Relaxed surfaces of SnCd5Sb4Li6 (I-4)

Miller indices refer to the conventional cell with roughly a = 10.6 Å, c = 6.7 Å. A slab's termination, or an adsorbate's site, needn't be the most stable one. Unless it was free, the lattice is the bulk crystal's, which may come from another functional.

A (132) slab (25 Cd, 30 Li, 20 Sb and 5 Sn atoms), relaxed in r2SCAN+rVV10 with the first 16 atoms held:
80
Lattice="8.1917 0 0 -2.8131 19.2787 0 0 0 24.1462" pbc="T T F"
Cd 2.737 0.84 11.95
Li 0.002 2.967 11.905
Cd -0.174 8.62 11.978
Sb 0.026 11.576 11.986
Sn 0 0 12.074
Sb 2.782 3.781 12.133
Li 5.441 4.82 12.074
Li 2.629 6.59 12.143
Sb 5.33 7.672 12.125
Cd 2.689 9.639 12.074
Li 5.596 10.565 12.103
Cd 2.756 12.679 12.128
Li -0.062 14.459 12.074
Sb 2.618 15.528 12.053
Li 2.53 18.435 12.147
Cd 5.438 16.418 12.241
Sn 2.326 15.603 6.822
Sb 2.331 4.125 7.115
Sb 5.561 7.689 7.146
Sb -0.106 11.541 7.122
Sb -2.491 19.081 7.116
Li 2.93 18.46 7.172
Li 2.784 6.996 7.256
Li -0.011 2.56 7.401
Li 5.504 10.632 7.407
Li -0.313 14.289 7.403
Cd -0.064 17.408 7.465
Cd -0.064 5.851 7.616
Li 2.566 1.292 7.696
Cd 4.855 5.051 7.9
Cd -0.171 8.932 7.924
Cd 2.189 12.967 7.913
Cd 4.756 16.519 8.011
Sb 4.23 0.031 9.537
Sb 6.801 3.813 9.509
Cd 4.191 8.656 9.55
Li 1.337 10.72 9.522
Cd 7.091 0.699 9.622
Li -1.355 12.488 9.616
Cd 1.584 16.235 9.568
Sb 4.077 11.618 9.663
Sb -1.439 15.394 9.728
Cd 1.6 4.794 9.844
Sn 1.468 7.675 9.816
Li 4.135 2.82 9.863
Li 6.697 6.767 9.911
Li 4.109 14.422 9.934
Li -1.418 18.278 9.894
Li 4.256 2.701 14.234
Li 4.083 14.448 14.208
Li 6.814 6.804 14.312
Cd -1.467 12.397 14.26
Li -1.367 18.378 14.348
Cd 6.933 0.923 14.422
Sb 6.769 3.91 14.395
Li 0.985 10.598 14.439
Sn 3.984 11.348 14.414
Cd 1.593 4.609 14.517
Sb -1.225 15.333 14.485
Li 1.454 16.367 14.477
Sb 1.303 19.248 14.543
Sb 1.384 7.736 14.562
Cd 4.238 8.466 14.681
Cd 2.162 12.7 16.026
Cd 5.11 16.749 16.014
Cd 4.771 4.938 16.134
Cd 2.273 1.424 16.151
Li -0.129 8.962 16.644
Li 5.49 10.286 16.63
Li -0.272 2.758 16.66
Cd -0.022 5.801 16.662
Cd 5.41 13.542 16.691
Li 2.743 18.344 16.771
Li 0.219 14.608 16.904
Sb 8.144 0.034 16.954
Li 2.939 6.87 16.969
Sb 5.736 7.517 17.032
Sb -0.395 11.816 16.99
Sb 3.02 15.188 17.061
Sn 2.341 4.041 17.291

A (211) slab (15 Cd, 18 Li, 12 Sb and 3 Sn atoms), relaxed in r2SCAN+rVV10 with the first 16 atoms held:
48
Lattice="8.1917 0 0 -4.0339 11.7878 0 0 0 25.1311" pbc="T T F"
Cd 6.847 2.343 11.046
Li 4.218 7.121 11.853
Li 3.941 2.365 11.972
Li 0.062 9.409 12.01
Li 0.159 4.765 12.13
Li 4.155 11.596 12.084
Sb 5.41 0.031 12.9
Sb 1.517 7.094 12.934
Sb 1.318 2.24 12.982
Sn 5.502 4.686 12.973
Sb -2.618 9.38 13.078
Cd 2.765 4.555 13.813
Cd -1.171 6.941 13.882
Li -1.283 11.752 13.937
Cd 2.754 9.561 13.97
Cd 6.78 2.374 14.085
Cd -2.647 9.445 7.571
Li 6.988 2.347 8.01
Li 2.606 9.326 8.308
Li -1.243 6.803 8.388
Li 2.896 0.003 8.49
Li 2.789 4.645 8.487
Sb 4.18 7.104 8.858
Sn -3.974 11.659 8.922
Sb -0.071 9.261 9.036
Sb 4.3 2.336 9.091
Sb 0.071 4.52 9.187
Cd 1.508 11.555 9.913
Cd 1.549 2.129 10.02
Cd 5.497 4.901 10.144
Li 1.396 6.956 10.057
Cd -2.814 9.425 10.379
Cd 4.118 7.076 14.687
Li 1.417 2.27 15.814
Li 1.34 6.83 15.807
Li 1.525 11.699 15.825
Li 5.596 4.582 15.897
Li -2.506 9.303 15.961
Sb -1.205 11.681 16.822
Sb 6.977 2.283 16.949
Sb 2.773 4.589 16.861
Sb -1.226 6.874 16.913
Sn 2.901 9.186 16.907
Cd -3.966 11.595 17.122
Cd 4.212 2.241 17.171
Cd 0.161 9.287 17.165
Cd 4.246 6.871 17.603
Li 0.131 4.591 17.67

A (210) slab (25 Cd, 30 Li, 20 Sb and 5 Sn atoms), relaxed in r2SCAN+rVV10 with the first 16 atoms held:
80
Lattice="6.6378 0 0 0 23.6832 0 0 0 24.1367" pbc="T T F"
Li 4.907 16.481 11.927
Cd 1.504 2.439 12.026
Li 5.049 2.51 11.971
Sb 0.027 9.503 11.959
Cd 1.815 16.536 11.997
Sb 6.611 18.837 12.039
Sn 0 0 12.068
Cd 3.319 0 12.068
Sb 6.611 4.846 12.098
Cd 1.815 7.147 12.139
Li 1.659 11.842 12.068
Li 4.978 11.842 12.068
Cd 1.504 21.244 12.111
Li 4.907 7.202 12.21
Sb 0.027 14.181 12.178
Li 5.049 21.173 12.166
Sb 6.565 0.051 7.118
Li 4.995 7.142 7.136
Sb 0.032 9.523 7.083
Sn 6.391 14.292 7.075
Li 4.889 16.988 7.093
Sb 6.596 19.094 7.175
Li 4.982 11.743 7.34
Cd 3.24 14.283 7.265
Sb 6.628 4.89 7.395
Li 4.947 21.431 7.377
Li 1.452 2.395 7.528
Cd 1.62 7.212 7.513
Li 5.175 2.397 7.58
Cd 1.257 11.972 7.716
Cd 1.049 16.662 7.844
Cd 1.257 21.408 7.914
Li 1.534 0.042 9.515
Cd 4.994 9.512 9.488
Sb 3.358 16.526 9.542
Li 1.708 9.556 9.578
Li 1.625 18.975 9.636
Li 5.053 18.97 9.597
Cd 5.2 23.651 9.588
Sb 3.275 2.251 9.663
Li 1.684 4.591 9.706
Cd 4.769 4.605 9.705
Sn 3.377 7.114 9.691
Sb 3.344 11.892 9.692
Cd 5.23 14.176 9.739
Cd 6.485 6.901 9.82
Sb 3.356 21.312 9.814
Li 1.609 14.253 9.894
Li 1.609 9.431 14.243
Sb 3.356 2.372 14.322
Cd 6.485 16.782 14.316
Cd 5.23 9.507 14.397
Sb 3.344 11.791 14.445
Sn 3.377 16.569 14.446
Li 1.684 19.093 14.431
Cd 4.769 19.078 14.432
Cd 5.2 0.033 14.549
Li 1.625 4.708 14.501
Li 5.053 4.713 14.54
Sb 3.275 21.433 14.474
Sb 3.358 7.157 14.595
Li 1.708 14.127 14.559
Cd 4.994 14.171 14.648
Li 1.534 23.641 14.622
Cd 1.257 2.275 16.223
Cd 1.049 7.021 16.293
Cd 1.257 11.711 16.421
Cd 1.62 16.471 16.623
Li 1.452 21.288 16.608
Li 5.175 21.286 16.557
Sb 6.628 18.793 16.741
Li 4.947 2.253 16.76
Li 4.982 11.94 16.797
Cd 3.24 9.4 16.872
Sb 6.596 4.589 16.962
Li 4.889 6.695 17.044
Li 4.995 16.541 17.001
Sb 6.565 23.632 17.019
Sn 6.391 9.391 17.062
Sb 0.032 14.16 17.054

A (301) slab (20 Cd, 24 Li, 16 Sb and 4 Sn atoms), relaxed in r2SCAN+rVV10 with the first 23 atoms held:
64
Lattice="10.5914 0 0 5.2957 11.2774 0 0 0 26.424" pbc="T T F"
Li 6.505 7.853 11.023
Sb 14.939 9.805 10.982
Li 10.591 3.952 11.441
Sb 2.141 2.065 11.512
Li 9.382 11.203 11.793
Cd 13.724 7.275 11.93
Sn 5.296 5.417 12.221
Li 7.497 3.447 12.543
Cd 6.425 10.965 12.722
Li 10.591 6.882 13
Sb 8.45 8.816 12.955
Sb 6.244 0.982 13.435
Cd 4.167 3.073 13.424
Li 13.686 10.443 13.524
Cd 5.296 8.347 13.779
Cd 7.459 6.215 13.924
Li 1.21 2.436 14.14
Sb 9.644 4.388 14.099
Sb 12.733 7.926 14.629
Li 10.591 9.812 14.558
Li 4.086 5.786 14.91
Cd 8.428 1.858 15.047
Sn 0 0 15.338
Sb 0.799 0.304 6.901
Cd 3.301 1.31 7.426
Li 8.278 9.797 7.516
Cd 10.437 2.775 7.551
Sb 4.275 4 7.663
Li 6.579 2.054 7.946
Cd 9.523 5.441 7.908
Cd 12.297 4.967 8.009
Sb 7.509 7.269 8.428
Li 5.474 9.317 8.417
Sn 10.677 10.862 8.803
Cd 6.205 4.918 9.562
Li 12.554 8.969 9.655
Li 10.8 0.849 9.758
Sb 8.487 3.042 9.767
Cd 4.473 2.047 9.972
Cd 9.436 8.661 10.142
Sb 11.511 6.47 10.347
Li 3.123 4.611 10.563
Cd 7.353 0.543 10.766
Li 8.605 5.865 10.923
Li 7.614 9.203 15.564
Li 5.283 1.427 16.079
Sb 3.156 3.483 16.126
Cd 11.519 5.467 16.069
Li 8.276 4.789 16.424
Cd 14.696 8.927 16.423
Cd 2.327 0.858 16.579
Sb 6.325 6.822 16.696
Li 11.753 8.335 17.298
Li 5.485 4.229 17.424
Sb 9.457 10.22 17.459
Sb 7.433 2.368 17.781
Cd 8.94 7.391 17.84
Li 9.425 0.386 17.883
Li 3.293 6.531 18.129
Li 6.297 9.308 18.33
Cd 11.981 10.995 18.425
Cd 9.709 3.709 18.634
Sn 11.118 5.999 18.912
Sb 14.011 9.205 19.118
